Relaxed structures from a DFT study of gaseous CrO; name: chromium monoxide

They can include metastable forms and fragments. An ion may have rearranged or come apart. Learned potentials proposed many of the starting structures.

The neutral form of CrO (1 Cr and 1 O atoms, quintet), relaxed in ωB97X-D3(BJ):
2
pbc="F F F"
Cr 0.631 -0.227 -0.435
O -0.631 0.227 0.435

The cation of CrO (1 Cr and 1 O atoms, charge +1, quartet), relaxed in ωB97X-D3(BJ):
2
pbc="F F F"
Cr 0.617 -0.21 -0.422
O -0.617 0.21 0.422

The anion of CrO (1 Cr and 1 O atoms, charge -1, sextet), relaxed in ωB97X-D3(BJ):
2
pbc="F F F"
Cr 0.661 -0.226 -0.453
O -0.661 0.226 0.453
